Relaxed structures: CrAg3Se4

In CrAg3Se4, one Ag atom in 12 was replaced by Zn, Cd or Hg. All runs used one cell of 32 atoms, in which the atoms and the lattice relaxed.

Zn substituting for Ag in CrAg3Se4 (P-43m), 1 in 12, spin-polarized, relaxed in r2SCAN:
{"group": "I-42m", "cell": {"a": 12.377, "c": 12.311}, "sites": [["Ag", "2a", 0, 0, 0], ["Ag", "4c", 0, 0.5, 0], ["Ag", "16j", 0.0044, 0.2488, 0.2609], ["Cr", "4d", 0, 0.5, 0.25], ["Cr", "4e", 0, 0, 0.2487], ["Se", "8i", 0.1068, 0.1068, 0.628], ["Se", "8i", 0.111, 0.111, 0.1417], ["Se", "16j", 0.1053, 0.3835, 0.8604], ["Zn", "2b", 0, 0, 0.5]]}

Zn substituting for Ag in CrAg3Se4 (P-43m), 1 in 12, spin-polarized, relaxed in PBEsol:
{"group": "I-42m", "cell": {"a": 12.118, "c": 12.085}, "sites": [["Ag", "2a", 0, 0, 0], ["Ag", "4c", 0, 0.5, 0], ["Ag", "16j", 0.0029, 0.2491, 0.2577], ["Cr", "4d", 0, 0.5, 0.25], ["Cr", "4e", 0, 0, 0.2455], ["Se", "8i", 0.1082, 0.1082, 0.6294], ["Se", "8i", 0.1132, 0.1132, 0.1384], ["Se", "16j", 0.1087, 0.3836, 0.862], ["Zn", "2b", 0, 0, 0.5]]}

Cd substituting for Ag in CrAg3Se4 (P-43m), 1 in 12, spin-polarized, relaxed in r2SCAN:
{"group": "I-42m", "cell": {"a": 12.404, "c": 12.569}, "sites": [["Ag", "2a", 0, 0, 0], ["Ag", "4c", 0, 0.5, 0], ["Ag", "16j", 0.0056, 0.2507, 0.2514], ["Cd", "2b", 0, 0, 0.5], ["Cr", "4d", 0, 0.5, 0.25], ["Cr", "4e", 0, 0, 0.2419], ["Se", "8i", 0.1098, 0.1098, 0.6433], ["Se", "8i", 0.1114, 0.1114, 0.1371], ["Se", "16j", 0.1071, 0.3878, 0.8601]]}

Cd substituting for Ag in CrAg3Se4 (P-43m), 1 in 12, spin-polarized, relaxed in PBEsol:
{"group": "I-42m", "cell": {"a": 12.13, "c": 12.345}, "sites": [["Ag", "2a", 0, 0, 0], ["Ag", "4c", 0, 0.5, 0], ["Ag", "16j", 0.0046, 0.2514, 0.2496], ["Cd", "2b", 0, 0, 0.5], ["Cr", "4d", 0, 0.5, 0.25], ["Cr", "4e", 0, 0, 0.2395], ["Se", "8i", 0.1113, 0.1113, 0.644], ["Se", "8i", 0.1136, 0.1136, 0.1344], ["Se", "16j", 0.1099, 0.3872, 0.8617]]}

Hg substituting for Ag in CrAg3Se4 (P-43m), 1 in 12, spin-polarized, relaxed in r2SCAN:
{"group": "I-42m", "cell": {"a": 12.405, "c": 12.585}, "sites": [["Ag", "2a", 0, 0, 0], ["Ag", "4c", 0, 0.5, 0], ["Ag", "16j", 0.0058, 0.2508, 0.2505], ["Cr", "4d", 0, 0.5, 0.25], ["Cr", "4e", 0, 0, 0.2416], ["Hg", "2b", 0, 0, 0.5], ["Se", "8i", 0.1102, 0.1102, 0.6448], ["Se", "8i", 0.1114, 0.1114, 0.1367], ["Se", "16j", 0.1073, 0.388, 0.86]]}

Hg substituting for Ag in CrAg3Se4 (P-43m), 1 in 12, spin-polarized, relaxed in PBEsol:
{"group": "I-42m", "cell": {"a": 12.124, "c": 12.385}, "sites": [["Ag", "2a", 0, 0, 0], ["Ag", "4c", 0, 0.5, 0], ["Ag", "16j", 0.0047, 0.2514, 0.2482], ["Cr", "4d", 0, 0.5, 0.25], ["Cr", "4e", 0, 0, 0.2384], ["Hg", "2b", 0, 0, 0.5], ["Se", "8i", 0.1115, 0.1115, 0.646], ["Se", "8i", 0.1137, 0.1137, 0.1335], ["Se", "16j", 0.1102, 0.3877, 0.8616]]}
